Relaxed point defects in Sc3N8Ti4Mn2In2 (P-3m1)

Each is one defect in a periodic cell, named by the atoms that it adds and removes. Nearby atoms may have rearranged, and its site needn't be the most stable one. Unless it was free, the lattice is the bulk crystal's, which may come from another functional.

One Mn vacancy (In16Mn15N64Sc24Ti32, net moment 3.5 μB), relaxed in r2SCAN:
151
Lattice="6.159 5.2986 0.0023 18.4771 5.2986 0.0023 1.5398 2.6378 -27.4767" pbc="T T T"
Sc 1.54 2.638 -27.474
Sc 6.159 5.288 -27.472
Sc 9.238 5.287 -27.472
Sc 10.778 7.937 -27.472
Sc 13.858 7.937 -27.47
Sc 16.937 7.937 -27.47
Sc 18.477 10.586 -27.47
Sc 21.556 10.586 -27.469
N 4.619 4.406 -26.137
N 7.697 4.406 -26.141
N 9.238 7.056 -26.137
N 12.317 7.056 -26.138
N 15.397 7.054 -26.138
N 16.937 9.705 -26.138
N 20.016 9.704 -26.135
N 24.636 12.354 -26.135
Ti 3.08 3.524 -24.936
Ti 7.699 6.171 -24.943
Ti 10.779 6.171 -24.943
Ti 13.86 6.172 -24.94
Ti 12.318 8.82 -24.942
Ti 15.398 8.82 -24.945
Ti 18.479 8.819 -24.941
Ti 23.096 11.471 -24.938
N 9.238 5.287 -23.751
N 6.159 5.285 -23.747
N 10.776 7.937 -23.745
N 13.855 7.929 -23.747
N 16.939 7.929 -23.747
N 20.018 7.937 -23.745
N 18.476 10.583 -23.745
N 21.556 10.578 -23.74
Sc 4.622 4.405 -22.407
Sc 7.702 4.398 -22.435
Sc 15.396 7.045 -22.419
Sc 9.237 7.051 -22.411
Sc 12.308 7.057 -22.417
Sc 16.931 9.696 -22.433
Sc 20.011 9.704 -22.404
Sc 24.643 12.356 -22.415
N 3.078 3.525 -21.055
N 6.166 3.526 -21.081
N 7.701 6.169 -21.088
N 10.774 6.169 -21.088
N 13.85 6.172 -21.07
N 15.396 8.803 -21.086
N 18.468 8.824 -21.079
N 23.102 11.471 -21.068
Ti 9.236 5.243 -19.903
Ti 6.192 5.261 -19.913
Ti 12.28 5.259 -19.913
Ti 13.845 7.895 -19.898
Ti 16.946 7.895 -19.898
Ti 10.711 7.926 -19.813
Ti 20.08 7.927 -19.813
Ti 21.555 10.515 -19.818
N 4.67 4.43 -18.754
N 9.236 6.975 -18.757
N 19.962 9.729 -18.751
N 7.69 4.389 -18.696
N 15.396 7.045 -18.679
N 12.293 7.064 -18.679
N 18.498 7.063 -18.68
N 16.943 9.687 -18.693
Mn 6.101 3.491 -17.587
Mn 7.716 6.118 -17.6
Mn 10.756 6.117 -17.6
Mn 13.849 6.111 -17.594
Mn 15.395 8.758 -17.58
Mn 18.531 8.791 -17.584
Mn 23.102 11.409 -17.591
In 9.235 5.344 -15.253
In 21.555 10.573 -15.314
In 4.594 2.682 -15.158
In 6.15 5.334 -15.245
In 12.323 5.333 -15.245
In 13.859 7.976 -15.189
In 16.931 7.978 -15.189
In 20.04 7.982 -15.16
In 21.56 10.536 -12.35
In 6.155 5.243 -12.322
In 9.242 5.25 -12.333
In 12.33 5.242 -12.324
In 13.864 7.886 -12.27
In 16.939 7.888 -12.268
In 4.622 2.591 -12.235
In 20.015 7.893 -12.234
Mn 3.08 1.828 -9.889
Mn 7.698 4.475 -9.911
Mn 10.782 4.477 -9.91
Mn 12.318 7.121 -9.891
Mn 15.4 7.122 -9.896
Mn 18.481 7.121 -9.89
Mn 20.022 9.775 -9.898
Mn 23.096 9.774 -9.899
N 6.162 3.538 -8.782
N 9.24 3.538 -8.787
N 7.701 6.186 -8.782
N 10.779 6.186 -8.783
N 13.859 6.188 -8.787
N 16.939 6.188 -8.786
N 18.477 8.837 -8.78
N 21.558 8.837 -8.776
Ti 4.622 2.689 -7.577
Ti 6.162 5.337 -7.579
Ti 9.24 5.338 -7.581
Ti 12.32 5.337 -7.58
Ti 15.4 5.338 -7.579
Ti 13.859 7.988 -7.578
Ti 16.941 7.988 -7.578
Ti 20.018 7.987 -7.574
N 3.081 1.768 -6.392
N 7.7 4.417 -6.392
N 10.779 4.417 -6.393
N 12.32 7.067 -6.39
N 15.399 7.066 -6.391
N 18.478 7.067 -6.391
N 20.018 9.716 -6.389
N 23.098 9.716 -6.389
Sc 1.541 0.885 -5.049
Sc 6.16 3.535 -5.048
Sc 9.24 3.535 -5.048
Sc 10.78 6.183 -5.047
Sc 13.859 6.184 -5.047
Sc 16.939 6.184 -5.047
Sc 18.478 8.833 -5.045
Sc 21.558 8.833 -5.045
N 4.62 2.654 -3.72
N 7.699 2.653 -3.72
N 6.159 5.303 -3.718
N 9.239 5.303 -3.718
N 12.318 5.303 -3.719
N 15.398 5.303 -3.719
N 16.938 7.952 -3.718
N 20.017 7.952 -3.718
Ti 3.078 1.766 -2.526
Ti 7.698 4.415 -2.524
Ti 10.778 4.415 -2.524
Ti 13.857 4.415 -2.523
Ti 12.316 7.064 -2.522
Ti 15.398 7.065 -2.522
Ti 18.477 7.064 -2.523
Ti 23.095 9.714 -2.522
N 1.54 0.882 -1.328
N 6.159 3.531 -1.329
N 9.239 3.531 -1.328
N 10.779 6.18 -1.327
N 13.858 6.18 -1.328
N 16.937 6.18 -1.327
N 18.477 8.829 -1.326
N 21.557 8.829 -1.326
